Relaxed surfaces of TeO3 (P41212)

Miller indices refer to the conventional cell with roughly a = 4.9 Å, c = 9.4 Å. A slab's termination, or an adsorbate's site, needn't be the most stable one. Unless it was free, the lattice is the bulk crystal's, which may come from another functional.

A (111) slab (96 O and 32 Te atoms), relaxed in r2SCAN with the first 52 atoms held:
128
Lattice="7.141 0 0 0 20.097 0 0 0 27.6099" pbc="T T F"
O 2.501 2.294 11.428
O 6.072 12.343 11.428
O 5.62 9.8 11.51
O 2.049 19.848 11.51
O 1.521 4.65 11.84
O 5.092 14.698 11.84
Te 3.57 0.921 12.085
O 2.748 8.437 12.136
Te 4.518 8.437 12.136
Te 0 10.969 12.085
Te 0.948 18.486 12.136
O 6.319 18.486 12.136
Te 0 5.906 12.188
Te 3.57 15.954 12.188
O 5.092 2.177 12.432
O 1.521 12.225 12.432
O 6.072 4.532 12.844
O 5.62 7.075 12.763
O 2.501 14.581 12.844
O 2.049 17.124 12.763
O 1.069 6.496 13.591
O 4.64 16.545 13.591
O 3.57 0.292 13.739
O 0 10.34 13.739
O 0.822 2.779 13.805
Te 6.193 2.779 13.805
Te 2.623 12.827 13.805
O 4.393 12.827 13.805
O 3.57 5.266 13.871
O 0 15.314 13.871
O 4.64 9.11 14.019
O 1.069 19.158 14.019
O 6.072 1.026 14.766
O 2.049 8.531 14.847
O 2.501 11.074 14.766
O 5.62 18.579 14.847
O 5.092 3.381 15.178
O 1.521 13.429 15.178
Te 3.57 9.7 15.422
Te 0 19.749 15.422
Te 3.57 4.637 15.525
Te 0.948 7.169 15.474
O 6.319 7.169 15.474
Te 0 14.686 15.525
O 2.748 17.217 15.474
Te 4.518 17.217 15.474
O 1.521 0.908 15.769
O 5.092 10.957 15.769
O 2.049 5.807 16.1
O 5.62 15.855 16.1
O 2.501 3.263 16.182
O 6.072 13.312 16.182
O 3.921 11.355 7.011
O 0.675 0.846 7.1
O 4.001 7.312 7.567
O 0.076 10.312 7.68
O 3.163 14.204 7.704
O 6.29 6.053 7.805
O 5.021 0.316 7.914
O 5.158 5.795 8.008
O 6.223 17.83 8.084
O 1.154 16.167 8.167
Te 3.741 12.553 8.308
Te 6.715 1.393 8.368
Te 3.105 16.216 8.411
O 1.314 8.133 8.746
O 5.76 12.768 8.653
Te 1.422 10.118 8.808
O 3.429 18.302 8.841
O 1.981 11.943 8.923
O 5.382 15.347 8.905
Te 3.103 7.562 9.141
O 1.381 3.336 9.15
O 3.239 9.582 9.198
Te 5.112 19.046 9.22
Te 6.874 16.576 9.387
O 2.416 5.87 9.466
O 6.79 19.954 9.661
O 3.846 13.108 10.173
Te 5.644 13.85 10.239
O 2.942 15.7 10.225
Te 2.52 4.046 10.339
O 4.308 4.082 10.296
O 5.352 17.417 10.348
O 4.555 7.56 10.364
O 0.151 14.867 10.372
O 1.013 17.585 10.368
O 4.47 0.225 10.617
O 0.013 6.645 10.578
O 0.939 10.148 10.686
O 4.51 5.458 16.924
O 3.583 8.961 17.032
O 0.9 15.381 16.993
O 3.721 0.739 17.238
O 0.985 8.047 17.246
O 4.583 18.119 17.241
O 0.737 11.524 17.314
Te 6.091 11.56 17.271
O 1.782 18.286 17.262
Te 2.073 1.756 17.37
O 0.276 2.498 17.437
O 6.513 20.003 17.385
O 3.219 15.749 17.949
O 5.987 9.736 18.144
Te 3.303 19.128 18.223
O 6.809 6.024 18.412
Te 1.542 16.657 18.39
Te 6.674 8.044 18.468
O 4.951 12.27 18.46
O 1.811 0.259 18.705
O 5.551 3.664 18.687
Te 4.992 5.488 18.802
O 6.999 17.401 18.769
O 4.885 7.473 18.864
O 2.19 2.838 18.956
Te 3.145 14.213 19.242
Te 6.675 19.487 19.199
Te 0.17 3.053 19.302
O 4.724 19.536 19.443
O 2.652 17.873 19.526
O 1.588 9.811 19.602
O 1.451 15.291 19.696
O 2.72 9.553 19.804
O 6.733 1.403 19.905
O 3.646 5.294 19.93
O 0.431 8.294 20.043
O 4.245 14.76 20.51
O 0.351 4.252 20.599

A (101) slab (72 O and 24 Te atoms), relaxed in r2SCAN with the first 38 atoms held:
96
Lattice="10.0988 0 0 0 10.664 0 0 0 27.6025" pbc="T T F"
O 1.832 4.891 11.282
O 6.881 4.891 11.282
O 1.943 8.871 11.577
O 6.993 8.871 11.577
O 4.468 6.157 11.665
O 9.517 6.157 11.665
O 4.356 10.138 11.961
O 9.406 10.138 11.961
O 3.106 2.894 12.777
O 8.156 2.894 12.777
Te 0.67 5.565 12.768
Te 5.72 5.565 12.768
O 2.205 6.48 13.285
O 7.255 6.48 13.285
O 0.319 1.365 13.402
O 5.369 1.365 13.402
O 0.693 3.913 13.622
O 5.742 3.913 13.622
Te 4.379 10.336 13.811
Te 9.429 10.336 13.811
Te 1.855 2.301 13.879
Te 6.904 2.301 13.879
O 3.218 8.725 14.068
O 8.267 8.725 14.068
O 2.844 0.608 14.288
O 7.893 0.608 14.288
O 4.73 6.158 14.405
O 9.779 6.158 14.405
Te 3.195 7.072 14.923
Te 8.244 7.072 14.923
O 0.581 9.743 14.913
O 5.631 9.743 14.913
O 1.832 2.5 15.729
O 6.881 2.5 15.729
O 1.943 6.48 16.025
O 6.993 6.48 16.025
O 4.468 3.767 16.113
O 9.517 3.767 16.113
O 0.325 8.086 6.792
O 5.28 7.812 6.993
O 3.763 1.345 7.479
O 9.457 1.496 7.747
O 5.055 3.698 8.134
O 5.064 0.917 8.31
O 2.182 6.2 8.365
Te 0.821 7.919 8.47
O 7.11 5.918 8.641
Te 5.813 7.478 8.634
O 9.937 4.102 8.711
O 2.319 9.031 8.778
O 7.35 8.592 8.904
O 2.396 3.378 9.047
Te 4.008 2.325 9.084
O 7.425 3.175 9.193
Te 9.086 2.226 9.313
O 4.776 6.019 9.348
Te 1.291 4.947 9.448
Te 6.108 4.521 9.545
O 9.845 9.243 9.516
O 0.069 6.587 9.555
O 4.757 8.801 9.801
O 7.876 0.63 9.949
O 3.034 0.831 10.114
Te 8.203 9.534 10.451
Te 3.186 9.596 10.484
O 4.934 3.147 10.558
O 10.036 2.382 10.813
O 9.21 7.755 16.537
O 4.251 7.659 16.599
O 2.293 10.127 16.919
Te 0.572 3.012 17.244
Te 5.652 2.976 17.21
O 7.175 9.403 17.296
O 5.519 1.122 17.57
O 0.16 1.249 17.681
O 7.266 3.64 17.985
O 2.607 5.781 18.098
O 2.176 3.197 18.248
Te 8.391 8.005 18.245
O 7.121 6.437 18.389
Te 3.576 7.52 18.353
Te 1.285 10.263 18.383
O 9.665 9.421 18.608
O 9.827 3.974 18.806
O 4.601 9.18 18.817
Te 6.229 10.145 18.793
O 4.785 3.637 18.885
O 2.03 8.322 18.938
Te 8.236 5.018 19.087
O 9.458 6.632 19.107
Te 3.204 4.532 19.378
O 4.409 6.458 19.635
O 7.348 8.758 19.686
O 1.679 0.333 19.944
O 6.32 0.611 20.151
O 7.768 4.68 20.75
